Relaxed structures: amorphous Cu75N25

A learned potential made each cell by melting and quenching, and DFT then relaxed it at 0 K.

A cell of the glass, with its volume free (Cu75N25), relaxed in r2SCAN:
100
Lattice="10.8912 0 0 0 10.8912 0 0 0 10.8912" pbc="T T T"
N 9.052 6.21 0.081
Cu 6.118 8.673 0.069
Cu 1.756 5.801 0.223
Cu 10.645 7.206 0.294
Cu 4.479 6.677 0.496
Cu 3.805 9.636 0.71
Cu 2.334 1.141 0.835
Cu 4.931 1.128 0.843
N 0.391 8.902 0.872
Cu 6.914 2.698 0.99
Cu 8.165 7.548 0.997
Cu 0.074 2.48 1.113
Cu 2.008 8.056 1.216
Cu 3.536 4.369 1.293
Cu 6.133 5.184 1.747
N 3.806 8.01 1.728
N 7.053 8.838 1.72
Cu 0.753 10.478 1.781
Cu 6.689 10.619 1.862
N 6.203 1.548 2.294
Cu 0.332 5.16 2.256
Cu 10.204 8.499 2.314
N 1.116 1.34 2.361
Cu 5.519 7.926 2.537
Cu 9.086 3.747 2.56
Cu 2.173 2.811 2.799
Cu 4.954 2.907 2.804
N 7.548 4.948 3.027
Cu 7.909 1.518 3.238
Cu 10.332 1.461 3.238
N 3.502 4.069 3.161
Cu 9.001 6.172 3.349
Cu 3.207 7.707 3.486
Cu 7.709 8.363 3.454
Cu 5.693 0.702 3.936
Cu 2.366 5.365 3.943
N 9.55 8.078 3.967
Cu 1.558 0.617 4.155
Cu 6.624 6.203 4.213
Cu 0.278 6.965 4.191
Cu 9.533 9.998 4.31
Cu 7.284 3.757 4.461
Cu 10.732 4.477 4.51
N 9.173 0.912 4.617
N 2.044 7.014 4.803
Cu 3.582 3.316 4.898
N 5.516 10.218 5.091
Cu 5.769 8.422 5.223
Cu 1.626 8.839 5.189
Cu 3.712 10.287 5.3
Cu 10.332 2.132 5.597
Cu 7.753 1.545 5.728
Cu 9.3 7.821 5.738
N 1.887 10.593 5.79
N 5.922 6.727 5.974
Cu 6.161 4.932 6.301
N 7.011 3.218 6.354
N 10.704 3.914 6.423
Cu 1.629 3.545 6.535
Cu 2.672 1.223 6.615
Cu 5.262 2.573 6.62
Cu 8.809 3.726 6.575
Cu 2.324 6.953 6.636
N 3.414 2.924 6.798
Cu 3.718 4.95 6.77
Cu 6.074 10.762 6.755
Cu 10.218 5.705 6.89
Cu 7.408 7.01 7.123
Cu 0.673 10.75 7.223
Cu 4.686 7.132 7.307
N 9.275 7.22 7.459
Cu 2.795 9.429 7.53
Cu 10.034 8.806 8.049
Cu 6.974 3.586 8.239
Cu 10.722 3.602 8.326
N 2.949 7.612 8.287
N 6.636 10.828 8.523
Cu 3.481 3.35 8.64
Cu 6.605 8.897 8.571
N 10.347 10.573 8.607
Cu 8.492 10.825 8.602
Cu 2.433 0.648 9.11
Cu 3.276 5.949 9.176
Cu 8.974 6.725 9.195
Cu 1.312 7.748 9.282
Cu 4.319 8.326 9.442
Cu 10.806 1.271 9.451
Cu 6.666 1.527 9.542
Cu 6.214 6.629 9.466
Cu 4.985 10.709 9.466
Cu 8.832 2.82 10.036
N 6.96 3.335 10.095
N 10.732 3.022 10.152
Cu 0.045 9.729 10.166
Cu 1.687 3.442 10.323
Cu 5.279 4.28 10.348
N 3.353 4.374 10.265
N 3.608 0.367 10.608
Cu 7.709 4.976 10.65
Cu 10.258 4.749 10.875

A cell of the glass, with its volume free (Cu75N25), relaxed in r2SCAN:
100
Lattice="10.9553 0 0 0 10.9553 0 0 0 10.9553" pbc="T T T"
Cu 3.779 0.493 0.025
N 2.97 2.198 0.096
N 4.681 9.82 0.115
Cu 1.19 1.414 0.432
Cu 8.307 7.677 0.634
Cu 5.92 8.48 0.604
Cu 7.222 1.239 0.744
Cu 10.153 6.002 0.682
Cu 5.478 3.033 0.831
Cu 10.001 0.512 0.983
Cu 1.166 10.004 1.143
Cu 2.657 6.541 1.419
N 6.707 6.843 1.435
N 9.588 4.398 1.464
Cu 7.845 9.974 1.568
Cu 7.954 5.355 1.698
Cu 2.591 2.969 1.807
Cu 5.242 10.579 1.786
Cu 8.869 2.704 1.903
N 8.459 0.773 2.05
N 4.545 3.541 2.336
Cu 0.203 3.9 2.317
Cu 5.034 6.911 2.461
Cu 7.337 7.89 2.869
Cu 1.26 1.049 2.986
Cu 2.274 8.414 3.009
N 1.533 10.131 3.017
Cu 4.826 1.887 3.071
Cu 6.126 4.266 3.139
Cu 3.662 4.98 3.114
N 3.251 6.821 3.189
N 1.397 2.921 3.367
Cu 3.301 10.64 3.456
N 5.078 0.17 3.631
Cu 8.734 1.13 3.823
Cu 6.474 9.909 3.834
Cu 10.888 2.65 4.537
Cu 0.488 9.835 4.51
Cu 2.603 3.269 4.733
Cu 8.115 3.404 4.66
N 7.306 8.442 4.673
N 6.857 4.768 4.835
Cu 6.825 6.621 4.795
Cu 2.449 6.621 4.866
N 9.291 2.117 5.43
Cu 5.151 4.204 5.413
Cu 8.872 9.051 5.407
Cu 5.383 0.326 5.472
Cu 9.933 0.395 5.782
Cu 5.933 8.748 5.983
Cu 8.108 5.213 6.237
N 10.475 9.599 6.184
Cu 7.69 1.512 6.328
N 3.62 3.513 6.357
Cu 0.659 8.143 6.351
Cu 2.315 4.85 6.673
N 1.686 6.618 6.658
Cu 2.43 2.071 6.931
Cu 4.926 2.234 6.943
N 6.143 0.834 7.104
Cu 10.893 5.967 7.113
Cu 3.206 7.746 7.052
Cu 9.973 2.419 7.21
Cu 7.942 7.722 7.169
Cu 0.734 10.562 7.266
N 4.692 8.87 7.386
Cu 3.468 10.302 7.47
N 9.07 6.045 7.626
Cu 7.057 10.161 7.654
Cu 4.445 4.57 7.82
N 2.123 0.515 7.967
Cu 9.423 9.639 7.965
Cu 5.466 7.285 8.063
Cu 9.534 4.445 8.532
Cu 7.428 5.758 8.557
Cu 1.048 3.744 8.671
Cu 1.832 6.355 8.668
Cu 6.184 1.224 8.924
N 5.594 5.599 8.99
N 10.239 2.758 9.068
Cu 9.575 7.124 9.132
Cu 5.032 9.494 9.237
Cu 2.52 1.739 9.301
Cu 7.442 8.537 9.431
Cu 10.499 0.869 9.494
Cu 6.054 3.863 9.536
Cu 8.363 2.481 9.674
Cu 1.582 10.385 9.71
Cu 4.007 6.17 9.834
Cu 8.186 10.837 9.799
Cu 3.475 3.798 10.154
N 6.561 2.316 10.366
Cu 10.179 9.583 10.4
N 2.383 6.712 10.509
Cu 6.283 6.143 10.72
Cu 10.283 3.535 10.837
Cu 0.898 7.822 10.762
Cu 1.377 4.992 10.896
N 10 7.733 10.853
Cu 3.275 8.538 10.926

A cell of the glass, with its volume free (Cu75N25), relaxed in r2SCAN:
100
Lattice="10.9485 0 0 0 10.9485 0 0 0 10.9485" pbc="T T T"
Cu 7.513 1.2 0.01
Cu 8.443 8.801 0.134
N 5.726 0.968 0.446
N 3.181 5.866 0.463
Cu 1.658 10.594 0.482
Cu 6.872 4.325 0.575
N 6.797 8.135 0.605
Cu 10.517 5.222 0.679
Cu 4.413 10.561 0.656
Cu 2.944 7.738 0.922
Cu 8.966 2.957 1.025
Cu 1.614 2.001 1.115
Cu 10.556 9.034 1.384
N 2.958 9.519 1.362
Cu 1.714 5.63 1.713
Cu 7.673 6.973 1.939
Cu 6.252 9.312 1.923
Cu 10.85 0.45 2.059
Cu 5.239 1.642 2.134
Cu 4.228 5.944 2.089
Cu 8.523 10.58 2.112
N 7.599 3.743 2.2
N 10.913 5.421 2.551
Cu 9.047 4.866 2.669
Cu 0.271 3.557 2.773
Cu 1.552 9.319 2.752
N 0.912 1.829 2.884
Cu 7.577 2.039 2.946
Cu 3.987 9.511 2.904
Cu 6.511 5.013 3.064
Cu 10.083 7.221 3.065
Cu 2.678 2.302 3.368
Cu 8.049 8.567 3.657
Cu 10.31 9.619 3.749
N 8.096 0.448 3.822
N 4.508 2.346 3.75
N 5.008 6.006 3.832
Cu 4.389 4.184 3.88
Cu 5.459 7.886 4.029
Cu 6.44 10.483 4.037
Cu 0.864 5.742 4.154
Cu 1.082 0.589 4.322
Cu 4.308 0.568 4.311
Cu 8.126 6.312 4.439
N 4.805 9.626 4.632
Cu 3.432 6.322 4.866
Cu 0.944 8.127 4.859
Cu 8.549 1.741 5.204
Cu 2.929 9.703 5.167
Cu 8.477 10.303 5.337
Cu 5.098 2.465 5.553
Cu 5.881 5.932 5.599
N 1.732 6.526 5.6
N 1.434 10.562 5.912
N 7.672 5.979 6.288
Cu 10.695 9.922 6.273
Cu 1.678 4.851 6.413
Cu 8.406 4.287 6.496
Cu 5.271 9.598 6.451
Cu 8.334 7.681 6.56
Cu 1.642 1.288 6.712
N 8.838 2.497 6.876
N 9.021 9.378 6.869
Cu 10.626 2.936 7.009
N 1.522 3.139 7.045
Cu 6.999 2.307 7.18
Cu 3.417 3.064 7.268
Cu 2.122 7.206 7.282
N 5.142 2.366 7.437
Cu 4.122 5.585 7.587
Cu 1.88 9.747 7.56
Cu 7.437 9.918 7.731
Cu 6.81 5.625 7.93
Cu 5.144 0.644 8.138
Cu 5.556 7.649 8.062
N 5.683 9.782 8.345
Cu 9.704 9.272 8.598
Cu 8.949 1.795 8.657
Cu 5.528 3.643 8.737
N 2.384 8.344 8.747
Cu 1.024 5.303 8.821
Cu 3.935 9.333 8.796
Cu 1.599 2.796 8.878
Cu 2.737 0.591 9.288
Cu 2.945 6.768 9.649
N 6.513 4.924 9.738
Cu 8.469 5.006 9.654
N 10.322 5.264 9.747
Cu 0.988 8.776 9.846
Cu 10.305 3.334 9.96
Cu 10.104 7.101 10.059
Cu 6.123 9.16 10.1
N 2.423 2.23 10.429
Cu 6.735 6.714 10.378
N 10.185 9.027 10.408
N 9.32 1.722 10.511
Cu 4.766 5.272 10.526
Cu 4.289 1.946 10.701
Cu 9.933 10.931 10.681
Cu 2.582 4.103 10.826

A cell of the glass, with its volume free (Cu75N25), relaxed in r2SCAN:
100
Lattice="10.9329 0 0 0 10.9329 0 0 0 10.9329" pbc="T T T"
Cu 2.326 2.154 0.326
Cu 4.605 6.684 0.295
Cu 5.062 9.456 0.298
Cu 0.11 5.379 0.38
Cu 0.896 8.427 0.566
Cu 5.548 1.017 0.704
Cu 4.39 3.909 0.715
Cu 8.788 4.33 0.831
Cu 9.417 8.928 0.758
Cu 7.362 10.297 0.779
Cu 10.465 2.321 0.919
N 1.305 6.684 1.185
Cu 6.538 5.403 1.338
Cu 8.018 1.629 1.514
N 7.702 8.584 1.547
Cu 0.305 10.825 1.484
Cu 2.249 5.072 1.619
N 2.761 3.3 1.834
Cu 8.495 6.923 2.003
Cu 2.89 7.515 1.969
Cu 5.898 7.887 2.126
Cu 4.006 1.961 2.378
N 8.178 5.105 2.466
Cu 1.411 2.063 2.58
Cu 4.531 5.597 2.678
Cu 0.561 6.914 2.912
Cu 4.668 9.861 2.881
Cu 6.325 0.867 3.144
Cu 9.911 1.197 3.147
N 4.265 8.026 3.116
Cu 8.398 3.411 3.173
N 0.718 0.381 3.258
Cu 7.767 9.036 3.412
N 8.094 1.609 3.533
Cu 0.833 9.357 3.522
N 4.503 0.636 3.564
Cu 2.642 0.232 3.723
Cu 2.956 3.834 3.674
Cu 6.863 5.388 3.833
Cu 9.483 5.65 3.866
Cu 5.191 7.119 4.501
Cu 9.759 8.105 4.497
Cu 3.213 8.692 4.555
Cu 8.281 0.103 4.694
N 10.915 6.598 4.675
Cu 0.52 1.049 5.001
Cu 4.718 1.804 5.026
Cu 7.121 2.448 5.016
Cu 1.428 5.45 4.973
N 8.316 9.263 5.32
N 2.902 4.357 5.437
Cu 4.739 4.858 5.429
Cu 7.379 7.574 5.491
N 6.333 5.964 5.596
Cu 1.072 7.91 5.603
Cu 2.102 2.794 6.046
Cu 7.935 4.829 5.997
N 5.775 2.729 6.333
N 2.529 8.975 6.271
Cu 1.718 10.607 6.579
N 0.973 1.443 6.747
Cu 6.996 9.778 6.654
Cu 9.377 8.605 6.799
Cu 4.183 9.716 6.843
Cu 10.51 2.634 7.084
Cu 2.824 5.156 7.112
N 9.133 3.885 7.216
Cu 5.61 1.107 7.257
Cu 7.543 2.84 7.392
Cu 6.225 6.352 7.45
Cu 9.694 5.67 7.48
Cu 2.916 7.706 7.61
Cu 5.297 3.659 7.897
N 5.665 10.276 7.914
N 10.106 7.451 8.064
Cu 1.919 1.446 8.314
Cu 0.827 6.668 8.373
N 2.625 6.171 8.663
Cu 8.402 7.316 8.813
Cu 5.539 8.585 8.883
Cu 9.096 3.817 9.13
N 6.61 7.048 9.171
Cu 4.116 10.697 9.194
Cu 10.481 8.784 9.308
Cu 6.665 0.128 9.367
Cu 3.876 4.989 9.382
Cu 0.4 2.783 9.557
N 2.845 1.024 9.842
Cu 4.317 2.174 9.754
Cu 6.325 5.327 9.812
N 5.293 3.768 9.879
Cu 3.173 8.604 10.06
Cu 6.867 2.681 10.169
Cu 1.594 10.646 10.239
Cu 2.183 6.464 10.444
Cu 9.452 0.292 10.543
N 7.706 1.022 10.657
N 10.205 3.836 10.663
N 10.855 9.921 10.765
Cu 7.017 7.692 10.886

A cell of the glass, with its volume free (Cu75N25), relaxed in r2SCAN:
100
Lattice="10.9283 0 0 0 10.9283 0 0 0 10.9283" pbc="T T T"
N 9.93 9.845 0.039
Cu 6.372 2.14 0.079
Cu 4.057 0.496 0.169
Cu 4.324 3.474 0.153
Cu 8.961 2.21 0.313
Cu 3.437 5.933 0.544
N 7.493 6.42 0.503
Cu 10.712 0.534 0.622
Cu 3.428 8.459 0.812
N 4.853 1.885 1.164
Cu 8.457 10.211 1.19
N 10.624 2.421 1.258
Cu 9.122 6.287 1.384
Cu 2.126 10.452 1.445
Cu 0.012 9.095 1.493
Cu 10.832 4.302 1.619
Cu 2.466 4.02 1.909
Cu 1.381 6.581 1.896
Cu 6.801 5.485 1.957
N 3.2 7.086 2.037
Cu 6.136 0.71 2.111
Cu 1.035 1.75 2.42
Cu 3.566 1.315 2.479
Cu 5.068 3.219 2.529
N 10.574 5.98 2.499
Cu 9.555 2.521 2.839
Cu 4.409 5.812 2.768
N 7.481 10.51 2.794
N 2.123 0.461 3.242
N 5.8 4.705 3.38
Cu 10.702 7.638 3.401
Cu 9.053 9.771 3.615
Cu 7.487 3.719 3.691
Cu 0.741 5.064 3.795
Cu 0.851 10.168 3.753
Cu 7.939 1.079 3.897
Cu 2.849 7.349 3.875
Cu 9.099 5.796 3.972
Cu 2.986 3.044 4.277
Cu 6.477 10.042 4.28
Cu 6.61 6.038 4.409
Cu 5.156 1.417 4.456
N 10.531 9.069 4.622
N 8.793 2.606 4.662
Cu 10.61 3.244 4.955
Cu 2.653 0.656 5.065
N 1.483 3.906 5.096
Cu 5.2 3.953 5.086
Cu 9.299 7.879 5.446
Cu 1.176 8.276 5.498
Cu 2.419 5.472 5.558
N 8.026 6.486 5.561
Cu 4.256 8.487 5.684
N 2.85 7.285 5.808
Cu 6.797 7.926 5.921
N 5.768 9.542 5.893
Cu 7.342 2.862 5.958
Cu 9.38 1.515 6.19
Cu 10.203 10.075 6.185
Cu 4.514 10.771 6.486
Cu 4.292 2.271 6.747
Cu 6.731 5.199 6.727
Cu 4.519 6.416 6.823
N 5.759 3.454 6.922
Cu 1.173 3.79 6.948
Cu 9.517 3.939 7.019
Cu 1.165 0.394 7.124
N 3.024 0.831 7.066
Cu 8.78 6.322 7.313
N 10.205 0.447 7.509
Cu 2.071 7.204 7.548
Cu 10.649 8.12 7.604
Cu 6.298 9.546 7.693
Cu 4.96 4.466 8.343
Cu 10.726 2.086 8.352
Cu 2.402 2.178 8.355
Cu 6.629 2.542 8.361
Cu 6.422 7.043 8.376
Cu 8.469 8.58 8.532
N 9.52 5.15 8.56
Cu 3.164 10.729 8.726
N 1.06 3.521 8.865
Cu 0.506 5.438 8.924
N 0.83 7.313 8.972
Cu 4.045 6.955 9.233
Cu 9.937 10.555 9.173
Cu 8.722 3.598 9.257
N 6.858 9.418 9.444
Cu 2.613 4.354 9.501
Cu 7.422 0.24 9.646
Cu 2.098 8.541 9.663
N 7.749 2.077 9.794
Cu 8.469 6.021 9.841
Cu 5.008 9.359 9.907
N 4.254 5.087 9.991
Cu 10.573 8.295 10.083
Cu 5.972 5.698 10.542
N 3.214 9.874 10.462
Cu 0.505 2.984 10.571
Cu 7.135 8.052 10.652
